Relaxed structures: TiAl(101) on Ti2N(111) (anti-rutile structure)

The metal film is strained to fit the substrate, and the learned potential PET-MAD placed it. DFT then relaxed the substrate's upper half and the film's two nearest planes, with the rest of the film rigid.

The substrate's slab alone (24 N and 48 Ti atoms), relaxed in r2SCAN+rVV10:
72
Lattice="5.7764 0 0 -1.0442 16.6705 0 0 0 27.458" pbc="T T F"
N 1.325 1.003 5.5
N 2.903 6.56 5.5
N 4.48 12.117 5.5
Ti 2.951 2.21 5.558
Ti 4.528 7.767 5.558
Ti 0.329 13.324 5.558
Ti 0.097 2.614 5.78
Ti 4.093 4.924 5.756
Ti 1.674 8.171 5.78
Ti -0.106 10.481 5.756
Ti 3.251 13.728 5.78
Ti 1.471 16.038 5.756
Ti 1.266 5.348 5.913
Ti 2.843 10.905 5.913
Ti 4.42 16.462 5.913
N 4.2 3.179 6.795
N 0.001 8.736 6.795
N 1.578 14.293 6.795
Ti 1.386 1.049 7.737
Ti 2.963 6.606 7.737
Ti 4.54 12.163 7.737
Ti 4.272 1.461 7.94
Ti 2.549 3.717 7.915
N 1.295 5.35 7.95
Ti 0.073 7.018 7.94
Ti 4.126 9.274 7.915
N 2.872 10.907 7.95
Ti 1.65 12.575 7.94
Ti -0.073 14.831 7.915
N 4.45 16.464 7.95
Ti 5.421 4.132 8.15
Ti 1.222 9.689 8.15
Ti 2.799 15.246 8.15
N 2.622 1.981 9.091
N 4.199 7.538 9.091
N 0 13.095 9.091
Ti 1.422 5.349 10.008
Ti 2.999 10.905 10.008
Ti 4.577 16.462 10.008
Ti 0.918 2.488 10.159
N -0.259 4.174 10.229
Ti 2.495 8.045 10.159
N 1.319 9.73 10.229
Ti 4.073 13.601 10.159
N 2.896 15.287 10.229
Ti 2.734 0.312 10.333
Ti 4.312 5.869 10.333
Ti 0.113 11.425 10.333
Ti 3.797 3.015 10.402
Ti -0.402 8.572 10.402
Ti 1.176 14.128 10.402
N 0.917 0.871 11.376
N 2.494 6.428 11.376
N 4.071 11.985 11.376
Ti 4.879 1.288 12.312
Ti -0.188 4.096 12.278
Ti 0.68 6.845 12.312
Ti 1.39 9.653 12.278
Ti 2.257 12.402 12.312
Ti 2.967 15.21 12.278
Ti 2.891 4.781 12.496
Ti 4.468 10.338 12.496
Ti 0.269 15.895 12.496
Ti 2.164 1.947 12.594
N 3.877 3.029 12.611
Ti 3.742 7.504 12.594
N -0.322 8.586 12.611
Ti -0.457 13.061 12.594
N 1.256 14.143 12.611
N 3.144 0.238 12.673
N 4.721 5.795 12.673
N 0.522 11.352 12.673

The strained film alone (28 Al and 28 Ti atoms), relaxed in r2SCAN+rVV10:
56
Lattice="5.7764 0 0 -1.0442 16.6705 0 0 0 27.458" pbc="T T F"
Al 2.845 1.173 14.887
Al 4.346 3.554 14.889
Al 0.071 5.936 14.887
Al 1.573 8.318 14.888
Al 3.074 10.699 14.887
Al 4.575 13.081 14.887
Al 0.3 15.462 14.886
Ti -0.07 1.162 15.009
Ti 1.431 3.544 15.009
Ti 2.933 5.926 15.009
Ti 4.434 8.307 15.009
Ti 0.159 10.689 15.008
Ti 1.66 13.07 15.008
Ti 3.161 15.452 15.009
Al 4.227 0.467 17.244
Al -0.048 2.848 17.244
Al 1.453 5.23 17.244
Al 2.955 7.612 17.244
Al 4.456 9.994 17.244
Al 0.18 12.375 17.244
Al 1.682 14.756 17.244
Ti 1.345 0.472 17.264
Ti 2.845 2.854 17.264
Ti 4.347 5.236 17.264
Ti 0.072 7.617 17.264
Ti 1.573 9.999 17.264
Ti 3.074 12.381 17.264
Ti 4.575 14.762 17.264
Al 1.38 2.131 19.556
Ti 4.269 2.131 19.556
Ti -0.006 4.513 19.556
Al 2.882 4.513 19.556
Ti 1.495 6.894 19.556
Al 4.383 6.894 19.556
Al 0.108 9.276 19.556
Ti 2.996 9.276 19.556
Al 1.609 11.657 19.556
Ti 4.497 11.657 19.556
Ti 0.222 14.039 19.556
Al 3.11 14.039 19.556
Ti 1.723 16.421 19.556
Al 4.612 16.421 19.556
Al 2.764 1.361 21.864
Ti 5.652 1.361 21.864
Ti 1.377 3.742 21.864
Al 4.265 3.742 21.864
Al -0.01 6.124 21.864
Ti 2.878 6.124 21.864
Al 1.491 8.505 21.864
Ti 4.38 8.505 21.864
Ti 0.104 10.887 21.864
Al 2.993 10.887 21.864
Ti 1.606 13.268 21.864
Al 4.494 13.268 21.864
Al 0.219 15.65 21.864
Ti 3.107 15.65 21.864
